Relaxed structures: amorphous Fe85B5Co5P5

A learned potential made each cell by melting and quenching, and DFT then relaxed it at 0 K.

A cell of the glass, with its volume free (B4Co5Fe83P5), relaxed in r2SCAN:
97
Lattice="10.4527 0 0 0 10.4527 0 0 0 10.4527" pbc="T T T"
Fe 5.594 4.561 0.125
Fe 3.818 9.198 0.087
Fe 10.4 10.226 0.058
Fe 7.909 0.311 0.18
Co 2.817 3.138 0.305
Fe 2.01 7.603 0.501
Fe 0.115 4.129 0.903
Fe 8.42 8.541 0.979
Fe 1 1.768 1.164
Fe 7.871 4.192 1.2
Fe 3.868 1.083 1.339
Fe 3.435 5.197 1.366
Fe 6.324 6.685 1.634
Fe 2.021 9.821 1.629
Fe 6.148 9.495 1.742
Fe 6.171 1.678 1.835
Fe 8.965 2.046 1.849
Fe 9.068 6.118 1.836
Fe 0.06 8.204 2.097
Fe 3.804 7.521 2.23
Fe 1.268 6.019 2.296
Fe 10.201 0.026 2.58
Co 4.28 3.153 2.566
P 5.858 4.635 2.627
Fe 1.919 3.668 2.735
Fe 7.72 0.307 3.149
Fe 7.869 7.873 3.118
B 5.579 8.115 3.131
Fe 4.252 9.792 3.099
Fe 9.864 4.085 3.26
Fe 2.58 1.218 3.408
P 0.489 2.037 3.413
Fe 7.276 2.907 3.605
Fe 7.803 5.295 3.76
Fe 1.798 8.469 3.809
Fe 3.449 5.464 3.978
Fe 10.144 6.692 4.018
Fe 5.155 1.359 4.143
Fe 5.789 6.454 4.254
B 3.276 3.011 4.357
Fe 9.336 9.287 4.466
Fe 9.141 1.809 4.634
Fe 6.57 9.153 4.577
B 3.088 9.998 4.74
Fe 1.217 4.942 4.837
Fe 4.066 8.018 4.816
Fe 1.037 0.162 4.95
Fe 5.249 3.898 4.905
Fe 8.233 7.094 5.346
Fe 9.254 4.4 5.681
Fe 7.339 0.672 5.823
Fe 3.108 1.337 5.828
Fe 0.993 2.612 5.914
Fe 2.093 6.917 5.98
Fe 4.876 9.981 6.025
Fe 7.243 3.025 6.094
Fe 3.169 4.046 6.172
P 9.657 0.383 6.281
Fe 6.855 5.333 6.275
P 10.331 6.334 6.274
Fe 4.365 6.08 6.415
Fe 6.148 7.734 6.444
Co 2.554 9.216 6.548
Fe 0.198 8.699 6.628
Fe 8.204 8.993 6.751
Fe 5.226 1.733 6.895
Fe 9.396 2.62 7.374
Fe 1.179 4.675 7.468
Fe 1.174 0.693 7.591
Fe 5.328 3.955 7.551
Fe 8.507 6.53 7.707
Fe 2.897 2.503 7.964
Fe 3.767 0.217 8.146
Fe 6.6 10.02 8.106
Fe 4.689 8.486 8.219
Co 7.089 1.853 8.294
Co 0.613 6.988 8.314
B 7.039 7.919 8.304
Fe 9.144 0.428 8.429
Fe 5.817 6.194 8.428
Fe 2.913 6.925 8.407
Fe 7.457 4.214 8.644
Fe 3.592 4.703 8.903
Fe 1.683 9.108 8.936
Fe 8.852 8.632 9.107
Fe 0.873 2.82 9.15
Fe 9.693 4.813 9.199
Fe 4.732 2.497 9.525
Fe 2.345 0.843 9.888
Fe 9.144 2.482 9.93
Fe 5.501 0.363 10.032
Fe 1.638 5.362 9.98
Fe 7.662 6.401 10.026
Fe 6.359 8.484 10.125
Fe 4.478 6.788 10.329
P 6.93 2.52 10.369
Fe 10.174 6.974 10.408

A cell of the glass, with its volume free (B6Co5Fe86P5), relaxed in r2SCAN:
102
Lattice="10.5735 0 0 0 10.5735 0 0 0 10.5735" pbc="T T T"
B 2.602 5.148 0.016
Fe 2.838 1.224 0.14
Fe 4.763 10.359 0.068
Fe 4.006 3.547 0.204
Fe 6.538 6.613 0.243
Fe 9.092 9.886 0.202
Fe 0.182 5.282 0.279
Fe 8.376 3.29 0.471
Fe 6.757 8.979 0.65
Fe 2.091 7.104 0.822
Fe 4.556 8.026 0.916
Fe 7.034 0.675 0.982
Fe 8.732 7.516 0.967
Fe 4.388 5.677 1.284
Fe 0.04 3.206 1.537
Fe 0.174 8.768 1.612
Fe 5 1.948 1.657
Fe 1.132 0.625 1.775
Fe 8.83 5.326 1.824
B 0.058 6.643 1.815
Fe 1.971 4.958 1.989
Fe 2.656 9.317 1.997
Fe 9.202 1.151 2.097
P 7.085 2.584 2.137
Fe 6.537 4.853 2.145
B 3.427 0.688 2.181
Fe 2.504 2.606 2.237
Fe 8.294 9.572 2.623
Fe 6.641 7.477 2.742
Fe 5.116 9.896 2.818
Co 4.111 4.241 3.038
Fe 3.752 7.216 3.068
Fe 1.324 7.36 3.286
Fe 8.81 3.205 3.361
Fe 9.288 7.437 3.368
Fe 0.049 5.151 3.523
Fe 0.371 2.013 3.615
Fe 0.391 9.811 3.765
Fe 6.791 1.077 3.945
Fe 4.33 1.953 3.999
Fe 2.397 0.686 4.062
Fe 6.244 3.479 4.104
P 2.375 5.48 4.216
Fe 5.609 5.898 4.289
Fe 8.214 5.265 4.386
Co 2.025 3.381 4.57
Fe 2.722 9.017 4.646
B 9.221 9.102 4.723
Fe 7.12 9.344 4.672
Fe 9.087 0.705 4.821
Fe 5.067 8.156 4.882
Fe 10.213 3.572 5.392
Fe 4.281 4.27 5.441
Fe 0.088 7.545 5.364
Fe 4.853 10.552 5.403
Fe 7.996 2.788 5.735
Fe 2.917 6.973 5.7
Fe 7.527 7.092 5.778
Fe 0.753 1.527 5.904
Fe 3.196 2.241 6.24
Fe 6.561 4.702 6.242
Fe 0.217 9.81 6.209
Fe 5.6 2.339 6.326
Co 0.778 5.508 6.323
Fe 7.136 0.573 6.527
Fe 2.512 -0.001 6.572
Fe 8.558 9.299 6.726
Fe 5.03 6.516 6.845
Fe 8.837 4.982 6.906
Fe 6.261 8.816 6.973
Fe 3.873 8.752 7.081
Fe 2.98 4.997 7.188
Fe 9.395 1.432 7.42
Fe 1.16 3.417 7.569
Fe 9.621 7.305 7.556
Fe 1.477 8.262 7.585
Co 5.014 0.304 7.833
B 3.246 7.006 7.879
Fe 5.023 4.034 8.098
Fe 7.454 3.322 8.223
Fe 6.797 6.055 8.285
Fe 1.209 1.1 8.387
P 10.456 5.352 8.443
Fe 3.467 2.174 8.592
Fe 10.027 9.767 8.555
P 3.072 10.32 8.82
Fe 1.841 6.062 8.967
Fe 7.099 10.292 8.986
B 3.028 4.246 9.073
Fe 5.462 8.257 9.149
Fe 9.872 3.279 9.163
Fe 8.003 8.07 9.174
Fe 4.349 6.014 9.448
P 8.323 1.508 9.619
Fe 5.828 1.938 9.63
Co 3.062 8.267 9.589
Fe 8.562 5.571 9.733
Fe 10.552 7.645 9.855
Fe 1.546 3.232 10.22
Fe 6.29 4.318 10.286
Fe 1.308 9.732 10.258
Fe 10.495 1.29 10.398

A cell of the glass, with its volume free (B4Co5Fe83P5), relaxed in r2SCAN:
97
Lattice="10.463 0 0 0 10.463 0 0 0 10.463" pbc="T T T"
P 2.288 4.315 0.128
Fe 8.345 5.934 0.169
Fe 0.585 5.9 0.299
Fe 3.389 6.306 0.41
Fe 7.603 1.72 0.479
Fe 9.91 0.735 0.799
Fe 2.883 2.262 0.991
Fe 9.458 3.865 0.984
Fe 7.207 8.066 0.999
Fe 5.969 10.447 0.972
Fe 2.203 8.241 1.209
Fe 4.742 8.206 1.218
Fe 5.765 5.648 1.313
Fe 9.942 8.477 1.322
Fe 5.223 2.816 1.487
Fe 1.636 10.392 1.748
Fe 7.326 3.745 2.037
Co 7.957 10.179 2.011
Fe 3.645 4.599 2.073
Fe 4.005 0.382 2.307
Fe 0.681 2.129 2.337
Fe 1.292 4.364 2.274
Fe 10.093 6.294 2.434
Fe 8.675 1.882 2.61
B 6.257 7.347 2.633
Fe 7.766 5.939 2.728
Fe 2.139 6.526 2.864
Fe 10.125 10.3 3.016
Fe 6.18 1.413 3.268
Fe 5.733 9.221 3.317
Fe 3.691 2.491 3.544
Fe 9.502 4.061 3.485
Fe 5.586 4.441 3.533
Fe 4.459 6.754 3.484
Fe 8.407 8.347 3.467
Fe 3.096 8.836 3.554
Fe 0.666 8.149 3.948
Fe 1.882 0.643 4.138
Co 8.074 0.241 4.41
Fe 1.425 3.095 4.527
Fe 10.004 1.801 4.572
Fe 3.203 4.655 4.605
Fe 0.834 5.418 4.589
Fe 9.126 6.323 4.732
Fe 4.385 0.327 4.839
Fe 7.691 2.668 4.757
Fe 6.698 7.187 4.755
Fe 7.287 4.886 5.313
Fe 10.207 9.979 5.314
Fe 2.456 6.958 5.506
Fe 5.302 3.297 5.56
Fe 4.411 8.364 5.62
Fe 6.586 9.432 5.593
Fe 5.029 5.87 5.705
Fe 9.544 4.109 5.938
Co 2.267 9.653 5.915
Fe 8.856 8.187 6.12
B 0.692 8.281 6.092
Fe 6.349 1.244 6.21
Fe 3.22 2.068 6.167
Fe 0.918 1.424 6.566
Fe 8.822 1.219 6.657
Fe 1.358 4.026 6.812
Fe 0.173 6.37 6.782
Fe 3.612 4.439 7.172
Fe 8.1 6.194 7.263
Fe 6.084 7.762 7.393
Fe 7.608 3.303 7.455
P 3.93 6.712 7.524
Fe 4.791 10.321 7.496
Fe 0.016 9.64 7.629
Fe 7.793 9.684 7.644
Co 5.879 4.906 7.702
Fe 1.907 7.986 7.745
P 10.044 2.877 7.792
Fe 5.14 2.602 7.886
Fe 2.38 0.05 8.15
Fe 1.948 5.654 8.634
Fe 6.913 1.124 8.73
Fe 2.766 2.56 8.728
Fe 9.641 4.85 8.781
B 7.545 4.987 8.867
Fe 9.535 1.072 8.984
Fe 10.077 7.366 9.04
P 7.749 7.763 9.092
Fe 3.691 8.138 9.285
Fe 5.872 9.236 9.427
Fe 5.883 6.463 9.559
B 1.699 7.429 9.793
Fe 4.84 1.532 9.949
Fe 0.583 3.115 9.892
Fe 4.427 4.211 9.852
Fe 0.842 9.333 9.855
Co 6.679 3.67 9.994
P 1.439 1.039 10.122
Fe 8.444 9.737 10.055
Fe 3.433 10.178 10.42

A cell of the glass, with its volume free (B6Co5Fe86P5), relaxed in r2SCAN:
102
Lattice="10.5932 0 0 0 10.5932 0 0 0 10.5932" pbc="T T T"
Fe 4.39 0.161 0.015
Fe 0.274 1.33 0.097
Fe 2.355 4.757 0.203
Fe 5.784 6.867 0.167
Fe 9.038 3.495 0.271
Fe 2.594 2.076 0.45
Fe 8.288 5.85 0.377
Fe 7.029 1.92 0.554
Fe 6.27 4.308 0.673
P 0.027 5.569 0.735
Fe 3.931 8.538 0.751
B 4.234 3.852 0.864
Fe 7.822 8.167 0.871
Fe 10.345 9.575 1.105
Fe 1.614 7.36 1.16
Fe 6.368 10.303 1.322
Fe 0.605 3.409 1.442
Fe 2.193 10.07 1.372
Fe 4.032 5.935 1.729
Fe 8.966 1.224 1.773
Fe 4.876 1.985 1.791
Fe 2.861 3.463 2.316
Fe 9.646 7.294 2.319
Fe 5.799 8.119 2.302
B 2.942 1.253 2.366
Fe 7.084 5.937 2.39
Fe 0.813 1.18 2.452
Co 9.432 4.829 2.477
Fe 7.6 3.248 2.583
Fe 8.232 9.685 2.772
Fe 4.395 10.298 2.816
Fe 5.381 4.043 2.926
Fe 1.355 5.682 2.974
Fe 3.309 8.075 3.057
Fe 0.839 8.74 3.144
P 9.843 2.833 3.222
Co 6.609 1.137 3.27
Fe 2.218 0.005 4.002
B 9.037 5.987 4.018
Fe 7.781 7.572 4.017
Fe 3.894 1.95 4.13
Fe 3.542 4.797 4.099
Fe 5.281 6.524 4.075
B 9.439 8.784 4.144
Fe 1.585 3.154 4.299
Fe 5.908 9.112 4.52
Fe 7.307 4.977 4.679
Co 10.551 1.474 4.779
Fe 8.096 2.478 4.917
Fe 10.164 4.467 4.921
Fe 10.538 7.153 4.943
Fe 8.252 0 5.149
Fe 2.188 8.183 5.226
Fe 0.167 9.783 5.248
Fe 5.612 3.284 5.261
Fe 5.931 0.804 5.487
Fe 1.889 5.52 5.53
Fe 3.845 10.079 5.666
B 4.178 1.635 6.137
Fe 6.586 7.102 6.117
P 4.394 7.875 6.131
Co 8.598 8.505 6.127
Fe 2.066 1.211 6.224
Fe 3.218 3.426 6.159
Fe 4.546 5.457 6.281
Fe 8.796 6.118 6.294
Fe 0.889 3.283 6.737
Fe 9.787 1.121 6.879
Fe 7.405 1.754 7.128
Fe 9.058 3.64 7.061
Fe 6.84 4.726 7.111
Fe 6.069 9.369 7.113
B 10.02 9.705 7.092
Fe 0.339 5.504 7.199
Fe 1.628 9.663 7.246
Fe 2.404 7.257 7.44
Fe 5.194 2.896 7.603
Fe 10.367 7.797 7.751
Fe 4.4 0.629 7.915
Fe 2.664 4.958 8.045
Fe 8.22 9.885 8.083
Fe 5.233 6.91 8.159
P 0.73 1.62 8.395
Fe 7.778 7.501 8.511
Fe 2.789 2.654 8.598
Fe 3.885 8.969 8.565
Fe 9.23 5.428 8.846
Fe 6.511 0.707 9.128
Fe 7.15 3.297 9.123
Fe 10.435 10.112 9.079
Fe 8.959 1.678 9.176
Fe 2.366 0.353 9.336
Fe 0.555 3.785 9.344
P 6.831 5.544 9.257
Fe 1.021 6.29 9.363
Fe 4.636 4.719 9.473
Fe 1.673 8.657 9.688
Fe 6.086 9.008 9.741
Fe 3.352 6.807 9.806
Fe 4.862 2.398 9.963
Fe 9.857 7.721 10.202
Co 8.4 10.297 10.513
